Relaxed structures from a DFT study of the aqueous cleavage of the Si-Cl bond of SiH2(SiH3)-Cl (a cluster model of silicon after a halogen's etch) by water (helped by HF); 3 further explicit waters

They can include metastable forms and fragments. Learned potentials proposed many of the starting structures.

The reactants' complex (1 Cl, 1 F, 14 H, 4 O and 2 Si atoms, singlet), relaxed in B3LYP-D4 in a continuum of water:
22
pbc="F F F"
Si 1.104 1.119 -2.532
Si 1.466 1.342 -0.228
Cl 3.626 1.534 -0.174
O -1.267 -1.492 -1.183
F -0.456 -1.878 2.785
O 0.269 -2.673 0.636
O -1.503 0.637 2.513
O -1.042 1.001 -0.112
H 1.509 -0.249 -2.947
H 1.966 2.1 -3.241
H -0.309 1.348 -2.924
H 1.049 2.606 0.41
H 1.28 0.148 0.616
H -0.134 -2.213 1.863
H -2.182 -1.813 -1.171
H -1.255 0.93 0.858
H 1.169 -2.355 0.457
H -0.309 -2.258 -0.072
H -0.981 1.249 3.055
H -1.113 -0.248 2.679
H -1.581 1.731 -0.454
H -1.307 -0.567 -0.835

The products' complex (1 Cl, 1 F, 14 H, 4 O and 2 Si atoms, singlet), relaxed in B3LYP-D4 in a continuum of water:
22
pbc="F F F"
Si 1.937 -1.402 1.986
Si 0.246 -2.414 0.702
Cl 1.692 0.682 -1.626
O -0.207 -1.454 -0.596
F -1.853 1.771 0.966
O 0.471 2.261 0.739
O -1.12 1.301 -2.895
O -2.231 0.094 -0.961
H 2.198 -2.25 3.18
H 1.519 -0.051 2.443
H 3.195 -1.277 1.207
H 0.706 -3.737 0.202
H -0.988 -2.619 1.499
H 0.953 1.981 1.536
H 0.473 -0.833 -0.979
H -2.188 0.734 -0.19
H -0.825 1.978 0.876
H 0.875 1.747 -0.012
H -1.3 2.255 -2.921
H -0.178 1.219 -2.605
H -1.86 0.62 -1.78
H -1.513 -0.606 -0.77

An intermediate (1 Cl, 1 F, 14 H, 4 O and 2 Si atoms, singlet), relaxed in B3LYP-D4 in a continuum of water:
22
pbc="F F F"
Si 0.714 2.04 0.603
Si -0.175 2.214 -1.556
Cl 0.488 4.619 -1.356
O -2.257 -0.781 0.085
F -0.655 0.515 -1.729
O -0.36 -2.432 0.582
O 1.12 -1.547 -1.319
O 0.671 -1.786 2.862
H -0.011 2.938 1.539
H 0.619 0.657 1.153
H 2.152 2.418 0.607
H 0.72 2.178 -2.73
H -1.547 2.721 -1.754
H -3.044 -1.172 -0.325
H -1.818 -0.264 -0.624
H 1.202 -2.139 -2.083
H 0.065 -2.187 1.478
H -1.177 -1.823 0.443
H 0.29 -2.156 -0.164
H 0.549 -0.807 -1.617
H 1.014 -0.878 2.8
H 1.439 -2.328 3.105

An intermediate (1 Cl, 1 F, 14 H, 4 O and 2 Si atoms, singlet), relaxed in B3LYP-D4 in a continuum of water:
22
pbc="F F F"
Si 1.383 0.674 0.831
Si -0.144 0.962 -0.92
Cl -0.585 3.201 0.141
O 0.033 -0.723 -1.733
F -2.147 -0.862 1.897
O -1 -2.438 -0.067
O 2.443 -1.333 -2.531
O -2.406 1.549 2.106
H 2.445 1.71 0.741
H 2.04 -0.663 0.774
H 0.705 0.798 2.145
H 0.289 1.682 -2.13
H -1.583 0.73 -0.723
H -0.331 -1.466 -1.144
H 0.959 -0.984 -2.048
H -2.222 0.146 1.963
H -1.404 -1.902 0.649
H -0.325 -2.979 0.372
H 2.819 -0.62 -3.074
H 3.039 -1.401 -1.767
H -2.174 1.825 3.007
H -1.835 2.096 1.512
